Relaxed surfaces of GeTc2O6 (P42/mnm)

Miller indices refer to the conventional cell with roughly a = 4.6 Å, c = 8.8 Å. A slab's termination, or an adsorbate's site, needn't be the most stable one. Unless it was free, the lattice is the bulk crystal's, which may come from another functional.

A (001) slab (8 Ge, 48 O and 16 Tc atoms), relaxed in r2SCAN:
72
Lattice="4.5973 0 0 0 9.1946 0 0 0 32.2635" pbc="T T F"
O 0.199 4.489 6.989
O 0.743 0.949 7.27
Ge 2.186 2.264 7.265
Tc 4.556 4.684 8.636
Tc 0.151 0.085 8.728
O 3.157 1.376 8.729
O 1.453 3.197 8.761
O 3.26 5.986 8.763
O 1.341 7.905 8.785
Tc 2.317 6.909 10.124
O 3.757 3.723 10.242
O 0.895 5.474 10.214
O 3.725 8.376 10.235
O 0.879 0.902 10.298
Tc 2.331 2.32 10.287
O 3.26 5.982 11.646
O 3.304 1.311 11.712
O 1.335 3.313 11.696
Ge 4.59 4.643 11.669
O 1.351 7.837 11.663
Ge 0.001 9.136 11.72
O 0.895 0.853 13.124
Tc 2.307 2.305 13.109
O 3.718 3.752 13.096
O 0.861 5.494 13.11
Tc 2.297 6.898 13.154
O 3.737 8.306 13.151
Tc 0.011 0.009 14.716
O 3.188 1.443 14.697
O 1.436 3.18 14.69
Tc 0.004 4.602 14.68
O 3.169 6.017 14.721
O 1.425 7.767 14.728
O 0.992 0.985 16.138
Ge 2.315 2.32 16.124
O 3.645 3.643 16.139
O 0.968 5.562 16.142
O 3.621 8.221 16.142
Ge 2.298 6.886 16.157
Tc 0.005 0.002 17.565
O 3.188 1.438 17.553
O 1.443 3.188 17.56
Tc 0.011 4.603 17.601
O 3.177 6.025 17.59
O 1.424 7.762 17.583
O 0.876 0.9 19.13
Tc 2.316 2.307 19.127
O 3.752 3.712 19.171
O 0.895 5.453 19.184
Tc 2.305 6.901 19.172
O 3.718 8.353 19.157
Ge 0.015 0.07 20.561
O 3.262 1.369 20.618
O 1.353 3.224 20.635
Ge 0.022 4.563 20.611
O 3.278 5.893 20.585
O 1.309 7.894 20.569
O 0.888 0.829 22.046
O 0.856 5.483 22.039
Tc 2.282 6.885 21.994
O 3.734 8.303 21.983
O 3.718 3.732 22.067
Tc 2.295 2.297 22.157
O 3.272 1.301 23.496
O 1.353 3.219 23.518
O 3.16 6.009 23.52
Tc 0.057 4.522 23.644
O 1.456 7.829 23.552
Tc 4.462 9.121 23.553
Ge 2.427 6.941 25.016
O 3.87 8.257 25.011
O 4.416 4.718 25.291

A (001) slab (8 Ge, 48 O and 16 Tc atoms, net moment 4 μB), relaxed in r2SCAN with the first 36 atoms held:
72
Lattice="6.5015 0 0 0 6.5015 0 0 0 30.831" pbc="T T F"
Ge 0 0 11.676
O 1.879 0 11.676
O 4.622 0 11.676
O 1.371 3.251 11.676
Ge 3.251 3.251 11.676
O 5.13 3.251 11.676
Tc 3.251 0 13.123
O 0 1.233 13.108
O 3.251 2.018 13.108
Tc 0 3.251 13.123
O 3.251 4.484 13.108
O 0 5.269 13.108
Tc 0 0 14.685
O 2.018 0 14.699
O 4.484 0 14.699
O 1.233 3.251 14.699
Tc 3.251 3.251 14.685
O 5.269 3.251 14.699
Ge 3.251 0 16.132
O 0 1.371 16.132
O 3.251 1.879 16.132
Ge 0 3.251 16.132
O 3.251 4.622 16.132
O 0 5.13 16.132
Tc 0 0 17.578
O 2.018 0 17.564
O 4.484 0 17.564
O 1.233 3.251 17.564
Tc 3.251 3.251 17.578
O 5.269 3.251 17.564
Tc 3.251 0 19.141
Tc 0 3.251 19.141
O 0 1.233 19.155
O 3.251 2.018 19.155
O 3.251 4.484 19.155
O 0 5.269 19.155
Ge 1.041 3.867 6.912
Ge 4.292 5.886 6.912
O 6.464 1.392 7.436
O 3.213 1.859 7.436
O 3.12 4.537 7.4
O 6.371 5.216 7.4
Tc 0.098 0.206 8.611
Tc 3.349 3.044 8.611
O 1.34 3.329 8.698
O 4.591 6.423 8.698
O 1.9 0.012 8.853
O 5.151 3.238 8.853
Tc 6.486 3.333 10.213
Tc 3.235 6.419 10.213
O 0.009 1.277 10.267
O 3.259 1.974 10.267
O 3.237 4.453 10.253
O 6.488 5.299 10.253
Ge 0 0 20.546
Ge 3.251 3.251 20.546
O 1.909 0 20.635
O 4.592 0 20.635
O 1.342 3.251 20.635
O 5.16 3.251 20.635
O 0 1.237 22.024
O 3.25 2.014 22.024
O 3.251 4.488 22.024
O 0 5.265 22.024
Tc 3.251 0 22.234
Tc 0 3.251 22.234
Tc 0 0 23.459
Tc 3.251 3.251 23.459
O 1.902 0 23.593
O 4.599 0 23.593
O 1.349 3.251 23.593
O 5.153 3.251 23.593

A (101) slab (6 Ge, 36 O and 12 Tc atoms), relaxed in r2SCAN:
54
Lattice="4.5973 0 0 0 10.0277 0 0 0 26.697" pbc="T T F"
O 3.104 5.92 7.105
O 3.451 1.278 7.302
Ge 2.393 2.874 7.256
O 1.079 2.188 8.478
O 1.164 7.331 8.519
Tc 4.459 0.546 8.627
O 3.236 3.851 8.642
Tc 2.355 5.896 8.589
O 3.621 8.993 8.768
O 0.96 4.942 9.847
Tc 0.046 3.167 9.89
Tc 2.311 8.1 9.885
O 1.385 9.912 9.871
O 3.643 1.419 10.112
O 3.338 6.43 10.162
O 1.459 2.442 11.187
O 0.923 7.452 11.208
Ge 2.281 0.749 11.301
Ge 0.077 5.767 11.337
O 3.774 4.129 11.421
O 3.178 9.131 11.419
O 0.983 0.172 12.504
O 1.383 5.176 12.504
O 3.207 1.643 12.722
Tc 2.337 3.431 12.677
O 3.762 6.661 12.743
Tc 0.024 8.46 12.675
Tc 0.038 1.059 14.023
O 0.908 2.847 13.978
Tc 2.323 6.057 14.025
O 1.463 7.856 13.957
O 3.281 4.317 14.196
O 3.682 9.341 14.196
O 1.475 0.361 15.279
O 0.879 5.386 15.281
Ge 4.58 3.741 15.398
Ge 2.375 8.75 15.362
O 3.758 2.047 15.513
O 3.221 7.065 15.492
O 1.039 8.087 16.538
O 1.345 3.071 16.588
Tc 2.344 1.323 16.81
O 3.684 4.606 16.829
Tc 0.013 6.418 16.814
O 3.259 9.575 16.853
O 1.322 5.525 17.932
O 0.937 0.639 18.058
Tc 2.161 3.945 18.073
Tc 0.057 8.621 18.111
O 3.378 2.302 18.221
O 3.463 7.186 18.181
Ge 0.095 1.617 19.443
O 1.153 3.212 19.397
O 0.806 8.597 19.595

A (110) slab (8 Ge, 48 O and 16 Tc atoms), relaxed in r2SCAN:
72
Lattice="6.5015 0 0 0 8.9117 0 0 0 26.9349" pbc="T T F"
O 0 0 7.267
O 0 3.018 7.337
O 0 5.894 7.337
Ge 0 4.456 8.44
O 2.055 1.401 8.463
O 4.446 1.401 8.463
Tc 0 1.482 8.464
O 1.967 4.456 8.459
O 4.534 4.456 8.459
Tc 0 7.43 8.464
O 2.055 7.511 8.463
O 4.447 7.511 8.463
Ge 3.251 0 8.723
Tc 3.251 2.979 8.717
Tc 3.251 5.932 8.717
O 0 3.068 9.81
O 0 5.844 9.81
O 0 0 9.893
O 3.251 0 10.513
O 3.251 3.007 10.629
O 3.251 5.905 10.629
Ge 0 0 11.719
O 1.238 1.439 11.818
O 5.263 1.439 11.818
Tc 0 3.021 11.764
O 1.395 4.456 11.83
O 5.106 4.456 11.83
Tc 0 5.891 11.764
O 1.238 7.473 11.818
O 5.263 7.473 11.818
Tc 3.251 1.432 11.905
Ge 3.251 4.456 11.925
Tc 3.251 7.48 11.905
O 3.251 3.015 13.098
O 3.251 5.897 13.098
O 3.251 0 13.275
O 0 0 13.66
O 0 3.015 13.837
O 0 5.897 13.836
Tc 0 1.432 15.03
Ge 0 4.456 15.009
Tc 0 7.48 15.03
O 2.013 1.439 15.117
O 4.489 1.439 15.117
O 1.856 4.456 15.105
O 4.646 4.456 15.105
O 2.013 7.473 15.117
O 4.489 7.473 15.117
Ge 3.251 0 15.215
Tc 3.251 3.021 15.171
Tc 3.251 5.891 15.171
O 0 3.007 16.306
O 0 5.905 16.306
O 0 0 16.421
O 3.251 0 17.042
O 3.251 3.068 17.125
O 3.251 5.844 17.125
Ge 0 0 18.212
Tc 0 2.979 18.218
Tc 0 5.932 18.218
O 1.196 1.401 18.472
O 5.306 1.401 18.472
Tc 3.251 1.482 18.471
O 1.284 4.456 18.476
Ge 3.251 4.456 18.495
O 5.218 4.456 18.476
Tc 3.251 7.43 18.471
O 1.196 7.511 18.472
O 5.306 7.511 18.472
O 3.251 3.018 19.598
O 3.251 5.894 19.598
O 3.251 0 19.668

A (102) slab (8 Ge, 48 O and 16 Tc atoms), relaxed in r2SCAN:
72
Lattice="4.5973 0 0 0 12.8046 0 0 0 27.4885" pbc="T T F"
O 2.854 11.832 6.25
O 1.971 7.159 6.969
Tc 2.215 12.268 7.727
O 1.615 1.163 8.056
Ge 0.068 9.313 8.223
O 3.268 5.078 8.293
Tc 2.299 6.629 8.518
O 0.924 11.13 8.544
O 3.766 2.43 8.874
O 1.464 8.501 9.114
Tc 4.52 4.055 9.275
O 3.244 12.646 9.346
Ge 2.409 1.551 9.72
O 0.935 5.843 9.693
O 3.783 9.923 9.831
O 1.496 3.132 10.171
O 3.304 7.212 10.26
Tc 0.071 11.631 10.319
O 1.047 0.548 10.637
Tc 2.371 8.902 10.816
O 3.783 4.633 10.944
Ge 0.041 6.32 11.278
O 1.493 10.627 11.317
O 3.229 1.872 11.414
O 0.914 7.889 11.78
Tc 2.334 3.598 11.924
O 3.707 11.934 12.022
O 1.352 5.308 12.231
Tc 0.078 0.837 12.356
O 3.24 9.371 12.559
O 0.932 2.562 12.895
O 3.74 6.636 12.924
Ge 2.362 10.991 12.945
O 1.508 12.612 13.359
Tc 0.044 8.328 13.546
O 3.334 3.877 13.612
Tc 2.342 5.572 13.929
O 1.035 10.022 13.862
O 3.807 1.288 14.116
Ge 0.063 2.908 14.528
O 1.442 7.263 14.551
O 3.231 11.337 14.579
O 0.941 4.528 14.915
Tc 2.377 0.258 15.118
O 3.65 8.59 15.244
O 1.409 1.965 15.452
Tc 0.035 10.301 15.55
O 3.213 6.01 15.696
O 0.93 12.027 16.06
O 3.792 3.271 16.158
Ge 2.34 7.579 16.197
O 1.484 9.266 16.531
Tc 0.073 4.997 16.659
O 3.346 0.546 16.837
Tc 2.37 2.267 17.154
O 1.005 6.687 17.214
O 3.794 10.767 17.303
O 1.485 3.976 17.643
O 3.233 8.055 17.783
Ge 0.11 12.347 17.754
O 0.945 1.253 18.128
Tc 2.221 9.844 18.199
O 3.764 5.397 18.362
O 1.467 11.469 18.601
O 3.222 2.769 18.93
Tc 4.597 7.27 18.957
O 0.967 8.822 19.18
Ge 2.368 4.584 19.252
O 3.913 12.736 19.418
Tc 4.514 1.631 19.746
O 4.266 6.742 20.506
O 0.555 2.068 21.223
